Relaxed crystal structures

YTiSbO6 (Pna21), relaxed in r2SCAN:
{"group": "Pna2_1", "cell": {"a": 10.966, "b": 5.228, "c": 7.375}, "sites": [["Y", "4a", 0.456, 0.0436, 0.25], ["Ti", "4a", 0.3546, 0.5479, 0.5037], ["Sb", "4a", 0.3598, 0.5436, 0.9927], ["O", "4a", 0.2959, 0.8811, 0.4347], ["O", "4a", 0.2858, 0.877, 0.0654], ["O", "4a", 0.5278, 0.7484, 0.4574], ["O", "4a", 0.5205, 0.7306, 0.0394], ["O", "4a", 0.6186, 0.3244, 0.2462], ["O", "4a", 0.3558, 0.433, 0.2502]]}
